Relaxed structures from a DFT study of C at the Σ7 (321)[-111] symmetric tilt grain boundary in fcc Cu

They can include metastable forms and reference structures, such as a clean host or a free molecule. Learned potentials proposed many of the starting structures, and made any amorphous part.

A periodic cell (1 C and 200 Cu atoms), relaxed in r2SCAN with the first 32 atoms held:
201
Lattice="8.2576 -3.8621 0 8.2576 7.7243 0 0 0 24.3917" pbc="T T T"
Cu 5.228 -0.902 0.662
Cu 3.164 2.96 0.662
Cu 9.357 2.96 0.662
Cu 7.293 6.822 0.662
Cu 3.298 0.558 1.048
Cu 9.491 0.558 1.048
Cu 7.427 4.42 1.048
Cu 13.62 4.42 1.048
Cu 9.492 -2.159 1.667
Cu 7.427 1.703 1.667
Cu 13.621 1.704 1.667
Cu 11.556 5.566 1.667
Cu 7.43 -0.774 1.836
Cu 5.365 3.088 1.836
Cu 11.559 3.088 1.836
Cu 9.494 6.95 1.836
Cu 4.968 -0.919 22.712
Cu 11.162 -0.919 22.712
Cu 9.097 2.943 22.712
Cu 15.29 2.943 22.712
Cu 6.919 -2.384 23.582
Cu 4.854 1.478 23.582
Cu 11.048 1.478 23.582
Cu 8.983 5.34 23.582
Cu 0.879 0.191 23.867
Cu 7.073 0.191 23.867
Cu 5.008 4.053 23.867
Cu 11.202 4.053 23.867
Cu 2.865 -1.233 23.986
Cu 9.059 -1.233 23.986
Cu 6.994 2.629 23.986
Cu 13.188 2.629 23.986
Cu 7.434 -3.181 2.498
Cu 5.369 0.681 2.497
Cu 11.562 0.68 2.496
Cu 9.497 4.544 2.496
Cu 5.389 -1.781 3.005
Cu 3.326 2.079 3.005
Cu 9.518 2.078 3.004
Cu 7.453 5.941 3.005
Cu 3.293 -0.415 3.413
Cu 9.487 -0.418 3.413
Cu 7.421 3.444 3.414
Cu 13.614 3.447 3.412
Cu 1.244 0.914 3.945
Cu 7.437 0.914 3.945
Cu 5.373 4.775 3.943
Cu 11.564 4.777 3.944
Cu 7.447 -1.536 4.374
Cu 5.383 2.324 4.378
Cu 11.576 2.324 4.373
Cu 9.513 6.188 4.373
Cu 11.561 -0.15 4.883
Cu 5.367 -0.148 4.888
Cu 9.496 3.711 4.883
Cu 15.691 3.713 4.884
Cu 3.312 1.222 5.366
Cu 9.505 1.221 5.366
Cu 7.443 5.084 5.364
Cu 13.635 5.087 5.362
Cu 3.31 -1.263 5.811
Cu 9.501 -1.264 5.808
Cu 7.439 2.597 5.811
Cu 13.633 2.599 5.804
Cu 1.249 0.101 6.308
Cu 7.442 0.1 6.309
Cu 5.379 3.963 6.307
Cu 11.573 3.964 6.304
Cu 7.436 -2.367 6.793
Cu 5.373 1.494 6.801
Cu 11.568 1.496 6.789
Cu 9.505 5.356 6.793
Cu 5.38 -0.971 7.262
Cu 3.312 2.891 7.252
Cu 9.51 2.889 7.254
Cu 7.446 6.75 7.257
Cu 3.314 0.376 7.75
Cu 7.448 4.246 7.743
Cu 13.642 4.246 7.739
Cu 9.509 0.378 7.754
Cu 9.499 -2.111 8.177
Cu 7.441 1.756 8.181
Cu 13.638 1.759 8.174
Cu 11.576 5.615 8.178
Cu 7.451 -0.731 8.711
Cu 5.389 3.131 8.707
Cu 11.581 3.13 8.694
Cu 9.514 6.985 8.708
Cu 7.43 -3.18 9.24
Cu 11.56 0.699 9.222
Cu 9.492 4.548 9.228
Cu 5.358 0.687 9.252
Cu 5.409 -1.789 9.595
Cu 3.349 2.078 9.563
Cu 9.53 2.082 9.59
Cu 7.461 5.945 9.598
Cu 3.323 -0.539 10.126
Cu 9.508 -0.499 10.127
Cu 7.45 3.365 10.107
Cu 13.631 3.36 10.11
Cu 1.253 0.879 10.514
Cu 7.429 0.928 10.518
Cu 5.364 4.781 10.512
Cu 11.559 4.755 10.51
Cu 7.528 -1.5 11.358
Cu 5.524 2.402 11.391
Cu 11.683 2.375 11.376
Cu 9.598 6.211 11.36
Cu 5.366 -0.217 11.664
Cu 11.534 -0.18 11.66
Cu 15.607 3.627 11.68
Cu 9.454 3.665 11.662
C 10.02 -1.519 11.838
Cu 3.435 1.195 11.781
Cu 9.521 1.262 11.8
Cu 7.46 5.068 11.791
Cu 13.651 5.077 11.793
Cu 9.174 -2.997 12.896
Cu 7.133 0.949 12.87
Cu 13.354 0.917 12.857
Cu 11.286 4.753 12.854
Cu 2.874 -0.586 13.233
Cu 9.035 -0.518 13.279
Cu 7.022 3.332 13.287
Cu 13.205 3.306 13.264
Cu 2.858 2.182 13.836
Cu 4.948 -1.701 13.861
Cu 9.08 2.17 13.879
Cu 7.027 6.027 13.86
Cu 4.927 0.776 14.025
Cu 9.089 4.645 14.033
Cu 6.993 -3.092 14.06
Cu 11.154 0.808 14.059
Cu 6.993 -0.665 14.709
Cu 4.936 3.182 14.694
Cu 11.139 3.197 14.715
Cu 9.069 7.041 14.722
Cu 9.037 -2.073 15.229
Cu 6.984 1.79 15.218
Cu 13.193 1.788 15.212
Cu 11.118 5.653 15.21
Cu 2.891 0.43 15.597
Cu 9.082 0.426 15.624
Cu 7.028 4.288 15.622
Cu 13.212 4.287 15.626
Cu 4.939 -0.909 16.148
Cu 11.136 -0.912 16.134
Cu 15.264 2.95 16.155
Cu 9.075 2.956 16.157
Cu 6.993 -2.323 16.592
Cu 4.932 1.537 16.575
Cu 11.131 1.54 16.584
Cu 9.066 5.399 16.59
Cu 7.012 0.149 17.096
Cu 0.822 0.151 17.097
Cu 4.952 4.011 17.089
Cu 11.145 4.016 17.097
Cu 2.88 -1.217 17.566
Cu 9.074 -1.219 17.574
Cu 7.009 2.64 17.569
Cu 13.202 2.641 17.573
Cu 2.885 1.264 18.008
Cu 9.079 1.263 18.017
Cu 7.014 5.123 18.016
Cu 13.205 5.127 18.019
Cu 4.944 -0.103 18.515
Cu 11.141 -0.105 18.511
Cu 9.075 3.758 18.522
Cu 15.267 3.758 18.521
Cu 7.018 -1.497 19.007
Cu 4.954 2.363 18.997
Cu 11.147 2.365 19.002
Cu 9.084 6.227 19.004
Cu 9.081 -2.891 19.465
Cu 7.016 0.97 19.465
Cu 13.207 0.97 19.464
Cu 11.143 4.834 19.465
Cu 2.886 -0.385 19.953
Cu 9.079 -0.386 19.956
Cu 7.013 3.476 19.955
Cu 13.206 3.477 19.957
Cu 4.957 -1.761 20.387
Cu 2.895 2.101 20.383
Cu 9.087 2.1 20.388
Cu 7.021 5.962 20.386
Cu 7.014 -3.132 20.916
Cu 4.951 0.73 20.913
Cu 11.142 0.729 20.912
Cu 9.077 4.593 20.915
Cu 7.044 -0.696 21.448
Cu 4.978 3.164 21.444
Cu 11.171 3.166 21.446
Cu 9.107 7.027 21.446
Cu 9.072 -2.092 21.797
Cu 7.007 1.771 21.797
Cu 13.2 1.77 21.797
Cu 11.136 5.633 21.797
Cu 2.897 0.501 22.329
Cu 9.09 0.501 22.331
Cu 7.025 4.363 22.332
Cu 13.219 4.364 22.333

A periodic cell (1 C and 200 Cu atoms), relaxed in r2SCAN with the first 32 atoms held:
201
Lattice="8.2576 -3.8621 0 8.2576 7.7243 0 0 0 24.3917" pbc="T T T"
Cu 5.228 -0.902 0.662
Cu 3.164 2.96 0.662
Cu 9.357 2.96 0.662
Cu 7.293 6.822 0.662
Cu 3.298 0.558 1.048
Cu 9.491 0.558 1.048
Cu 7.427 4.42 1.048
Cu 13.62 4.42 1.048
Cu 9.492 -2.159 1.667
Cu 7.427 1.703 1.667
Cu 13.621 1.704 1.667
Cu 11.556 5.566 1.667
Cu 7.43 -0.774 1.836
Cu 5.365 3.088 1.836
Cu 11.559 3.088 1.836
Cu 9.494 6.95 1.836
Cu 4.968 -0.919 22.712
Cu 11.162 -0.919 22.712
Cu 9.097 2.943 22.712
Cu 15.29 2.943 22.712
Cu 6.919 -2.384 23.582
Cu 4.854 1.478 23.582
Cu 11.048 1.478 23.582
Cu 8.983 5.34 23.582
Cu 0.879 0.191 23.867
Cu 7.073 0.191 23.867
Cu 5.008 4.053 23.867
Cu 11.202 4.053 23.867
Cu 2.865 -1.233 23.986
Cu 9.059 -1.233 23.986
Cu 6.994 2.629 23.986
Cu 13.188 2.629 23.986
Cu 7.433 -3.181 2.498
Cu 5.369 0.682 2.496
Cu 11.563 0.682 2.495
Cu 9.498 4.543 2.497
Cu 5.39 -1.782 3.003
Cu 3.324 2.081 3.003
Cu 9.518 2.079 3.004
Cu 7.454 5.943 3.004
Cu 3.292 -0.415 3.411
Cu 9.485 -0.415 3.412
Cu 7.42 3.448 3.411
Cu 13.614 3.447 3.414
Cu 1.242 0.915 3.945
Cu 7.436 0.917 3.945
Cu 5.372 4.779 3.945
Cu 11.565 4.778 3.943
Cu 7.446 -1.534 4.375
Cu 5.38 2.33 4.372
Cu 11.574 2.328 4.373
Cu 9.511 6.19 4.373
Cu 5.367 -0.145 4.883
Cu 11.558 -0.145 4.882
Cu 9.495 3.716 4.882
Cu 15.69 3.715 4.887
Cu 3.31 1.227 5.362
Cu 9.502 1.226 5.362
Cu 7.44 5.089 5.362
Cu 13.633 5.091 5.362
Cu 3.308 -1.259 5.805
Cu 9.501 -1.26 5.807
Cu 7.434 2.603 5.807
Cu 13.628 2.604 5.809
Cu 1.248 0.107 6.311
Cu 7.441 0.105 6.309
Cu 5.372 3.969 6.308
Cu 11.569 3.969 6.308
Cu 7.439 -2.361 6.795
Cu 5.372 1.5 6.791
Cu 11.561 1.501 6.791
Cu 9.498 5.364 6.792
Cu 5.38 -0.965 7.257
Cu 3.311 2.892 7.255
Cu 9.502 2.894 7.252
Cu 7.441 6.758 7.262
Cu 3.319 0.391 7.741
Cu 9.507 0.382 7.742
Cu 7.439 4.249 7.74
Cu 13.638 4.256 7.74
Cu 9.503 -2.097 8.183
Cu 7.433 1.758 8.179
Cu 13.632 1.764 8.174
Cu 11.568 5.631 8.171
Cu 7.45 -0.728 8.708
Cu 5.377 3.127 8.697
Cu 11.577 3.135 8.705
Cu 9.516 7.001 8.703
Cu 7.428 -3.163 9.238
Cu 5.365 0.697 9.242
Cu 11.551 0.691 9.224
Cu 9.489 4.557 9.223
Cu 5.399 -1.767 9.595
Cu 3.324 2.081 9.595
Cu 9.507 2.073 9.573
Cu 7.468 5.95 9.593
Cu 3.307 -0.483 10.116
Cu 9.501 -0.49 10.139
Cu 7.431 3.366 10.107
Cu 13.648 3.369 10.103
Cu 1.236 0.922 10.515
Cu 7.447 0.916 10.525
Cu 5.375 4.777 10.492
Cu 11.58 4.821 10.495
Cu 5.476 2.361 11.345
Cu 11.72 2.371 11.297
Cu 9.596 6.242 11.345
Cu 7.537 -1.481 11.361
Cu 11.544 -0.226 11.629
Cu 9.426 3.692 11.613
Cu 5.308 -0.209 11.664
Cu 15.647 3.668 11.666
Cu 3.332 1.222 11.807
Cu 9.563 1.247 11.812
Cu 7.451 5.093 11.793
Cu 13.669 5.081 11.793
Cu 5.117 4.736 12.841
Cu 0.975 0.888 12.86
Cu 7.124 0.892 12.86
C 10.63 2.692 12.914
Cu 11.283 4.708 12.863
Cu 2.882 -0.61 13.208
Cu 9.042 -0.578 13.224
Cu 6.984 3.292 13.245
Cu 13.231 3.281 13.256
Cu 4.946 -1.709 13.859
Cu 2.874 2.207 13.853
Cu 9 2.161 13.919
Cu 7.019 6.024 13.868
Cu 7.013 -3.085 14.023
Cu 4.922 0.776 14.024
Cu 11.147 0.836 13.954
Cu 9.052 4.671 14.037
Cu 7.002 -0.681 14.703
Cu 4.926 3.191 14.706
Cu 9.083 7.05 14.704
Cu 11.133 3.192 14.777
Cu 9.054 -2.077 15.199
Cu 6.963 1.774 15.219
Cu 13.203 1.769 15.225
Cu 11.128 5.656 15.214
Cu 2.898 0.426 15.591
Cu 9.085 0.405 15.624
Cu 7.035 4.265 15.612
Cu 13.229 4.28 15.621
Cu 4.95 -0.907 16.145
Cu 11.135 -0.905 16.141
Cu 15.277 2.946 16.148
Cu 9.062 2.936 16.198
Cu 7.006 -2.328 16.579
Cu 4.927 1.534 16.585
Cu 11.133 1.527 16.603
Cu 9.073 5.393 16.578
Cu 0.83 0.149 17.085
Cu 7.019 0.143 17.098
Cu 4.958 4.001 17.096
Cu 11.152 4.015 17.108
Cu 2.888 -1.216 17.567
Cu 9.08 -1.228 17.569
Cu 7.004 2.63 17.583
Cu 13.207 2.638 17.571
Cu 2.886 1.261 18.007
Cu 9.078 1.251 18.032
Cu 7.018 5.118 18.01
Cu 13.214 5.129 18.016
Cu 4.95 -0.105 18.518
Cu 11.144 -0.112 18.52
Cu 9.078 3.758 18.532
Cu 15.272 3.755 18.513
Cu 7.025 -1.503 19.002
Cu 4.953 2.358 19.009
Cu 11.15 2.362 19.012
Cu 9.089 6.224 18.996
Cu 9.083 -2.897 19.462
Cu 7.013 0.963 19.472
Cu 13.21 0.966 19.464
Cu 11.149 4.834 19.469
Cu 2.889 -0.386 19.951
Cu 9.081 -0.391 19.959
Cu 7.014 3.474 19.959
Cu 13.211 3.476 19.951
Cu 4.962 -1.761 20.385
Cu 2.894 2.096 20.387
Cu 9.088 2.098 20.393
Cu 7.027 5.96 20.382
Cu 7.016 -3.135 20.913
Cu 4.949 0.729 20.919
Cu 11.145 0.727 20.917
Cu 9.08 4.593 20.918
Cu 7.044 -0.7 21.448
Cu 4.979 3.163 21.449
Cu 11.173 3.165 21.449
Cu 9.109 7.026 21.445
Cu 9.072 -2.094 21.797
Cu 7.008 1.768 21.8
Cu 13.204 1.771 21.795
Cu 11.138 5.635 21.797
Cu 2.896 0.501 22.332
Cu 9.09 0.501 22.334
Cu 7.026 4.364 22.333
Cu 13.22 4.362 22.328

A periodic cell (1 C and 199 Cu atoms), relaxed in r2SCAN with the first 32 atoms held:
200
Lattice="8.2576 -3.8621 0 8.2576 7.7243 0 0 0 24.3917" pbc="T T T"
Cu 5.228 -0.902 0.662
Cu 3.164 2.96 0.662
Cu 9.357 2.96 0.662
Cu 7.293 6.822 0.662
Cu 3.298 0.558 1.048
Cu 9.491 0.558 1.048
Cu 7.427 4.42 1.048
Cu 13.62 4.42 1.048
Cu 9.492 -2.159 1.667
Cu 7.427 1.703 1.667
Cu 13.621 1.704 1.667
Cu 11.556 5.566 1.667
Cu 7.43 -0.774 1.836
Cu 5.365 3.088 1.836
Cu 11.559 3.088 1.836
Cu 9.494 6.95 1.836
Cu 4.968 -0.919 22.712
Cu 11.162 -0.919 22.712
Cu 9.097 2.943 22.712
Cu 15.29 2.943 22.712
Cu 6.919 -2.384 23.582
Cu 4.854 1.478 23.582
Cu 11.048 1.478 23.582
Cu 8.983 5.34 23.582
Cu 0.879 0.191 23.867
Cu 7.073 0.191 23.867
Cu 5.008 4.053 23.867
Cu 11.202 4.053 23.867
Cu 2.865 -1.233 23.986
Cu 9.059 -1.233 23.986
Cu 6.994 2.629 23.986
Cu 13.188 2.629 23.986
Cu 7.432 -3.179 2.505
Cu 5.368 0.679 2.507
Cu 11.558 0.679 2.5
Cu 9.495 4.541 2.509
Cu 5.385 -1.781 3.013
Cu 3.322 2.077 3.01
Cu 9.512 2.077 3.014
Cu 7.449 5.942 3.009
Cu 3.287 -0.416 3.423
Cu 9.479 -0.417 3.422
Cu 7.416 3.442 3.425
Cu 13.607 3.449 3.417
Cu 5.364 4.775 3.945
Cu 1.239 0.92 3.957
Cu 7.432 0.916 3.96
Cu 11.554 4.778 3.956
Cu 7.438 -1.532 4.391
Cu 5.376 2.323 4.39
Cu 11.565 2.325 4.378
Cu 9.503 6.189 4.389
Cu 11.548 -0.15 4.888
Cu 5.36 -0.148 4.906
Cu 9.483 3.706 4.907
Cu 15.681 3.719 4.894
Cu 3.305 1.223 5.38
Cu 9.492 1.221 5.393
Cu 7.428 5.086 5.367
Cu 13.62 5.089 5.378
Cu 3.295 -1.26 5.83
Cu 9.487 -1.257 5.832
Cu 7.428 2.595 5.838
Cu 13.617 2.601 5.808
Cu 1.237 0.11 6.329
Cu 7.433 0.105 6.344
Cu 5.362 3.965 6.311
Cu 11.55 3.959 6.323
Cu 7.417 -2.357 6.819
Cu 5.366 1.496 6.827
Cu 11.55 1.494 6.797
Cu 9.483 5.354 6.811
Cu 5.364 -0.964 7.286
Cu 3.295 2.894 7.262
Cu 9.489 2.875 7.309
Cu 7.425 6.757 7.259
Cu 7.422 4.25 7.746
Cu 3.298 0.387 7.778
Cu 9.495 0.389 7.814
Cu 13.613 4.243 7.754
Cu 9.477 -2.091 8.209
Cu 7.438 1.757 8.231
Cu 13.613 1.764 8.177
Cu 11.546 5.614 8.194
Cu 5.365 3.14 8.715
Cu 11.541 3.114 8.723
Cu 9.49 6.987 8.727
Cu 7.436 -0.716 8.764
Cu 11.538 0.704 9.234
Cu 9.457 4.53 9.247
Cu 7.401 -3.178 9.253
Cu 5.344 0.706 9.294
Cu 5.375 -1.79 9.602
Cu 3.314 2.105 9.587
Cu 7.425 5.952 9.593
Cu 9.531 2.047 9.762
Cu 3.3 -0.536 10.146
Cu 7.422 3.37 10.112
Cu 13.588 3.354 10.128
Cu 9.477 -0.428 10.233
Cu 1.236 0.897 10.528
Cu 11.522 4.746 10.516
Cu 5.319 4.798 10.519
Cu 7.448 0.95 10.589
Cu 7.476 -1.503 11.345
Cu 9.564 6.208 11.345
Cu 5.514 2.431 11.401
Cu 11.589 2.368 11.453
Cu 5.344 -0.222 11.671
Cu 11.497 -0.115 11.681
Cu 9.4 3.635 11.669
Cu 15.589 3.635 11.685
C 10.073 -1.511 11.831
Cu 3.449 1.211 11.792
Cu 7.429 5.078 11.778
Cu 13.617 5.074 11.794
Cu 11.255 4.745 12.845
Cu 9.131 -2.921 12.893
Cu 13.358 0.91 12.863
Cu 7.044 0.978 12.889
Cu 9.079 -0.311 13.034
Cu 2.829 -0.583 13.205
Cu 7.053 3.342 13.282
Cu 13.189 3.295 13.254
Cu 9.148 2.113 13.626
Cu 2.809 2.232 13.817
Cu 4.92 -1.696 13.852
Cu 7.024 6.022 13.858
Cu 4.872 0.771 14.041
Cu 9.081 4.627 14.026
Cu 6.961 -3.105 14.057
Cu 11.198 0.808 14.09
Cu 7.011 -0.672 14.642
Cu 4.945 3.17 14.686
Cu 11.127 3.183 14.68
Cu 9.053 7.058 14.694
Cu 9.023 -2.033 15.184
Cu 7.006 1.789 15.187
Cu 13.201 1.795 15.217
Cu 11.101 5.659 15.193
Cu 9.102 0.443 15.517
Cu 2.871 0.446 15.578
Cu 7.017 4.291 15.619
Cu 13.193 4.289 15.617
Cu 4.938 -0.903 16.128
Cu 11.137 -0.909 16.128
Cu 9.072 2.937 16.051
Cu 15.257 2.955 16.15
Cu 6.988 -2.315 16.564
Cu 4.939 1.537 16.562
Cu 11.131 1.544 16.577
Cu 9.055 5.398 16.564
Cu 7.024 0.149 17.051
Cu 0.817 0.165 17.071
Cu 4.947 4.012 17.086
Cu 11.129 4.012 17.07
Cu 2.875 -1.213 17.546
Cu 9.073 -1.207 17.541
Cu 7.015 2.641 17.54
Cu 13.196 2.647 17.57
Cu 2.885 1.267 17.997
Cu 9.078 1.267 17.968
Cu 7.008 5.127 18.011
Cu 13.198 5.13 18.005
Cu 4.947 -0.103 18.497
Cu 11.137 -0.103 18.505
Cu 9.07 3.749 18.478
Cu 15.264 3.765 18.511
Cu 7.017 -1.492 18.985
Cu 4.956 2.364 18.985
Cu 11.142 2.366 18.992
Cu 9.081 6.229 18.982
Cu 9.08 -2.885 19.448
Cu 7.019 0.972 19.439
Cu 11.137 4.833 19.448
Cu 13.204 0.971 19.46
Cu 2.885 -0.387 19.94
Cu 9.078 -0.382 19.936
Cu 7.013 3.476 19.938
Cu 13.203 3.48 19.951
Cu 4.956 -1.76 20.377
Cu 2.895 2.101 20.377
Cu 9.085 2.1 20.368
Cu 7.021 5.965 20.38
Cu 7.014 -3.129 20.907
Cu 4.953 0.728 20.901
Cu 11.141 0.729 20.907
Cu 9.076 4.589 20.894
Cu 7.042 -0.694 21.435
Cu 4.978 3.163 21.438
Cu 11.168 3.166 21.44
Cu 9.105 7.027 21.433
Cu 9.073 -2.089 21.789
Cu 7.01 1.772 21.787
Cu 13.2 1.77 21.794
Cu 11.134 5.632 21.79
Cu 2.897 0.499 22.321
Cu 9.09 0.5 22.322
Cu 7.027 4.361 22.322
Cu 13.219 4.364 22.327

A periodic cell (1 C and 200 Cu atoms), relaxed in r2SCAN with the first 32 atoms held:
201
Lattice="8.2576 -3.8621 0 8.2576 7.7243 0 0 0 24.3917" pbc="T T T"
Cu 5.228 -0.902 0.662
Cu 3.164 2.96 0.662
Cu 9.357 2.96 0.662
Cu 7.293 6.822 0.662
Cu 3.298 0.558 1.048
Cu 9.491 0.558 1.048
Cu 7.427 4.42 1.048
Cu 13.62 4.42 1.048
Cu 9.492 -2.159 1.667
Cu 7.427 1.703 1.667
Cu 13.621 1.704 1.667
Cu 11.556 5.566 1.667
Cu 7.43 -0.774 1.836
Cu 5.365 3.088 1.836
Cu 11.559 3.088 1.836
Cu 9.494 6.95 1.836
Cu 4.968 -0.919 22.712
Cu 11.162 -0.919 22.712
Cu 9.097 2.943 22.712
Cu 15.29 2.943 22.712
Cu 6.919 -2.384 23.582
Cu 4.854 1.478 23.582
Cu 11.048 1.478 23.582
Cu 8.983 5.34 23.582
Cu 0.879 0.191 23.867
Cu 7.073 0.191 23.867
Cu 5.008 4.053 23.867
Cu 11.202 4.053 23.867
Cu 2.865 -1.233 23.986
Cu 9.059 -1.233 23.986
Cu 6.994 2.629 23.986
Cu 13.188 2.629 23.986
Cu 7.425 -3.18 2.495
Cu 5.363 0.683 2.495
Cu 11.551 0.678 2.493
Cu 9.485 4.543 2.49
Cu 5.378 -1.781 3.001
Cu 3.315 2.08 3.007
Cu 9.505 2.078 3.004
Cu 7.437 5.94 3.005
Cu 3.274 -0.413 3.412
Cu 9.468 -0.417 3.42
Cu 7.401 3.442 3.414
Cu 13.595 3.444 3.408
Cu 1.22 0.916 3.949
Cu 7.418 0.914 3.946
Cu 5.343 4.764 3.939
Cu 11.537 4.771 3.936
Cu 7.422 -1.536 4.377
Cu 5.357 2.321 4.385
Cu 11.549 2.318 4.37
Cu 9.483 6.188 4.37
Cu 11.529 -0.151 4.891
Cu 5.339 -0.143 4.88
Cu 9.459 3.711 4.878
Cu 15.658 3.712 4.883
Cu 13.596 5.079 5.345
Cu 3.278 1.222 5.374
Cu 9.473 1.227 5.373
Cu 7.396 5.079 5.357
Cu 3.262 -1.266 5.797
Cu 9.466 -1.261 5.819
Cu 7.399 2.596 5.819
Cu 13.589 2.583 5.795
Cu 1.209 0.104 6.309
Cu 7.409 0.103 6.315
Cu 5.337 3.958 6.312
Cu 11.517 3.956 6.287
Cu 7.388 -2.367 6.792
Cu 5.328 1.49 6.822
Cu 11.518 1.495 6.803
Cu 9.43 5.358 6.779
Cu 5.313 -0.979 7.21
Cu 7.386 6.748 7.248
Cu 3.267 2.896 7.26
Cu 9.461 2.899 7.266
Cu 13.568 4.207 7.698
Cu 3.268 0.376 7.762
Cu 9.458 0.382 7.772
Cu 7.388 4.247 7.755
Cu 11.446 5.605 8.149
Cu 9.44 -2.104 8.186
Cu 13.57 1.745 8.184
Cu 7.395 1.771 8.192
Cu 7.383 -0.739 8.71
Cu 5.328 3.12 8.721
Cu 11.525 3.139 8.702
Cu 9.434 7.001 8.698
Cu 7.334 -3.191 9.227
Cu 5.283 0.691 9.324
Cu 11.49 0.713 9.263
Cu 9.403 4.577 9.253
Cu 5.199 -1.87 9.462
Cu 3.257 2.099 9.569
Cu 9.478 2.12 9.611
Cu 7.383 5.964 9.591
Cu 13.558 3.338 10.148
Cu 7.381 3.37 10.14
Cu 3.195 -0.522 10.152
Cu 9.472 -0.523 10.165
C 6.368 -0.682 10.423
Cu 1.135 0.888 10.518
Cu 11.457 4.748 10.518
Cu 5.309 4.768 10.52
Cu 7.438 0.966 10.553
Cu 5.449 2.439 11.531
Cu 11.661 2.407 11.483
Cu 9.578 6.258 11.533
Cu 7.601 -1.461 11.729
Cu 11.509 -0.153 11.695
Cu 3.219 1.288 11.748
Cu 9.412 3.683 11.703
Cu 15.606 3.683 11.698
Cu 13.628 5.177 11.715
Cu 9.529 1.248 11.796
Cu 7.417 5.111 11.772
Cu 5.199 -0.1 11.859
Cu 1.012 0.906 12.889
Cu 7.222 0.948 12.926
Cu 5.137 4.784 12.876
Cu 11.33 4.786 12.865
Cu 13.318 3.358 13.211
Cu 3 -0.512 13.273
Cu 9.235 -0.515 13.323
Cu 7.111 3.342 13.281
Cu 5.037 -1.726 13.883
Cu 3.01 2.143 13.883
Cu 9.176 2.165 13.89
Cu 7.1 6.026 13.873
Cu 7.098 -3.087 14.068
Cu 11.238 0.78 14.084
Cu 9.158 4.642 14.069
Cu 5.038 0.765 14.169
Cu 7.105 -0.685 14.71
Cu 5.043 3.194 14.719
Cu 11.235 3.193 14.697
Cu 9.166 7.04 14.714
Cu 9.144 -2.079 15.229
Cu 7.08 1.801 15.245
Cu 13.272 1.806 15.207
Cu 11.203 5.651 15.22
Cu 7.105 4.295 15.641
Cu 13.298 4.278 15.629
Cu 2.962 0.418 15.654
Cu 9.163 0.429 15.655
Cu 5.019 -0.918 16.168
Cu 11.214 -0.91 16.156
Cu 9.155 2.96 16.164
Cu 15.347 2.952 16.157
Cu 7.073 -2.325 16.592
Cu 5.005 1.546 16.614
Cu 11.206 1.546 16.588
Cu 9.141 5.404 16.599
Cu 0.885 0.148 17.107
Cu 7.08 0.149 17.105
Cu 5.021 4.02 17.097
Cu 11.216 4.013 17.098
Cu 2.943 -1.223 17.587
Cu 9.137 -1.222 17.583
Cu 7.075 2.646 17.59
Cu 13.27 2.641 17.577
Cu 2.941 1.266 18.032
Cu 9.137 1.268 18.028
Cu 7.075 5.13 18.026
Cu 13.268 5.123 18.024
Cu 4.998 -0.103 18.531
Cu 11.194 -0.101 18.52
Cu 9.133 3.762 18.528
Cu 15.321 3.758 18.527
Cu 7.068 -1.498 19.011
Cu 5.003 2.369 19.016
Cu 11.199 2.366 19.009
Cu 9.133 6.227 19.017
Cu 9.123 -2.894 19.474
Cu 7.058 0.968 19.473
Cu 13.254 0.971 19.469
Cu 11.191 4.831 19.472
Cu 2.924 -0.385 19.965
Cu 9.117 -0.384 19.961
Cu 7.054 3.479 19.963
Cu 13.246 3.475 19.962
Cu 4.994 -1.762 20.39
Cu 2.927 2.104 20.39
Cu 9.123 2.103 20.39
Cu 7.058 5.964 20.392
Cu 7.042 -3.132 20.919
Cu 4.975 0.731 20.92
Cu 11.171 0.73 20.916
Cu 9.109 4.593 20.921
Cu 7.062 -0.698 21.456
Cu 4.998 3.166 21.456
Cu 11.191 3.164 21.455
Cu 9.127 7.026 21.459
Cu 9.092 -2.09 21.797
Cu 7.027 1.772 21.797
Cu 13.22 1.771 21.797
Cu 11.158 5.633 21.798
Cu 2.909 0.504 22.334
Cu 9.102 0.503 22.332
Cu 7.038 4.365 22.334
Cu 13.232 4.364 22.334
